Relaxed structures from a DFT study of the aqueous cleavage of the Ge-Si bond of Ge(SiH3)3-SiH3 (a cluster model of SiGe) by OH⁻; 3 further explicit waters

They can include metastable forms and fragments. Learned potentials proposed many of the starting structures.

The reactants' complex (1 Ge, 19 H, 4 O and 4 Si atoms, charge -1, singlet), relaxed in B3LYP-D4 in a continuum of water:
28
pbc="F F F"
Si 0.875 -2.434 -0.098
Ge -0.853 -1.117 0.907
Si -2.272 -0.139 -0.749
Si -2.218 -2.606 2.191
Si 0.088 0.468 2.428
O -0.295 2.913 -0.264
O 1.099 -0.134 -3.302
O 3.262 3.187 -1.951
O 1.567 1.355 -1.221
H 2.077 -1.612 -0.385
H 0.394 -3.043 -1.365
H 1.269 -3.53 0.828
H -3.144 -1.209 -1.305
H -1.511 0.466 -1.868
H -3.143 0.897 -0.136
H -1.415 -3.246 3.266
H -2.781 -3.677 1.325
H -3.35 -1.877 2.824
H -0.905 1.517 2.776
H 1.303 1.112 1.87
H 0.473 -0.24 3.68
H 0.431 2.29 -0.608
H 0.162 -0.37 -3.256
H 1.265 0.435 -2.472
H 0.091 3.333 0.518
H 2.609 2.469 -1.64
H 1.93 0.805 -0.512
H 2.991 3.989 -1.482

The products' complex (1 Ge, 19 H, 4 O and 4 Si atoms, charge -1, singlet), relaxed in B3LYP-D4 in a continuum of water:
28
pbc="F F F"
Si -1.156 0.949 1.933
Ge 0.717 0.037 0.72
Si 1.737 1.649 -0.752
Si 2.378 -0.611 2.344
Si -2.22 2.065 -1.909
O -2.338 -1.95 -0.033
O 0.575 -1.244 -2.782
O 1.332 -3.639 0.514
O 0.205 -1.403 -0.207
H -1.558 0.018 3.022
H -2.344 1.179 1.071
H -0.779 2.247 2.557
H 3.041 1.131 -1.248
H 1.999 2.919 -0.02
H 0.895 1.963 -1.935
H 3.592 -1.164 1.686
H 1.845 -1.643 3.275
H 2.795 0.566 3.157
H -3.684 2.104 -1.663
H -1.942 2.532 -3.291
H -1.535 2.956 -0.943
H -1.352 -1.722 -0.103
H -0.017 -0.54 -3.081
H -1.729 0.677 -1.748
H -2.79 -1.204 -0.453
H 1.019 -3.815 1.413
H 0.426 -1.292 -1.779
H 0.889 -2.765 0.252

An intermediate (1 Ge, 19 H, 4 O and 4 Si atoms, charge -1, singlet), relaxed in B3LYP-D4 in a continuum of water:
28
pbc="F F F"
Si 1.807 2.091 -0.141
Ge 0.973 -0.083 0.421
Si 2.117 -1.861 -0.715
Si 0.806 -0.405 2.794
Si -1.464 -3.238 -0.115
O -0.766 -0.054 -0.229
O -1.807 3.419 -1.321
O -1.029 1.069 -2.69
O -2.243 1.864 1.001
H 1.762 2.308 -1.609
H 1.009 3.145 0.535
H 3.218 2.187 0.319
H 3.579 -1.583 -0.696
H 1.884 -3.172 -0.061
H 1.665 -1.922 -2.128
H 2.142 -0.229 3.422
H 0.3 -1.765 3.109
H -0.128 0.602 3.364
H -0.931 -4.165 -1.204
H -2.886 -3.792 -0.066
H -0.911 -4.005 1.082
H -1.102 -1.016 -0.221
H -1.975 2.983 -0.457
H -1.514 2.674 -1.89
H -0.138 1.12 -3.069
H -0.908 0.597 -1.825
H -1.732 2.121 1.783
H -1.731 1.112 0.603
